Relaxed crystal structures

KFeO2 (C222), relaxed in r2SCAN+U:
{"group": "C222", "cell": {"a": 9.04, "b": 7.017, "c": 10.874}, "sites": [["Fe", "4i", 0, 0, 0.1196], ["Fe", "4k", 0.25, 0.25, 0.2946], ["Fe", "2c", 0.5, 0, 0.5], ["K", "2d", 0, 0, 0.5], ["K", "4j", 0, 0.5, 0.1473], ["K", "4k", 0.25, 0.25, 0.6487], ["O", "4g", 0, 0.1974, 0], ["O", "8l", 0.1702, 0.0357, 0.217], ["O", "8l", 0.3966, 0.1627, 0.3996]]}

Fe3AlO6 (P-31c), relaxed in r2SCAN+U:
{"group": "P-31c", "cell": {"a": 4.969, "c": 9.218}, "sites": [["Fe", "2a", 0, 0, 0.25], ["Fe", "4f", "1/3", "2/3", -0.043], ["Al", "2c", "1/3", "2/3", 0.25], ["O", "12i", 0.3247, -0.0335, 0.1287]]}
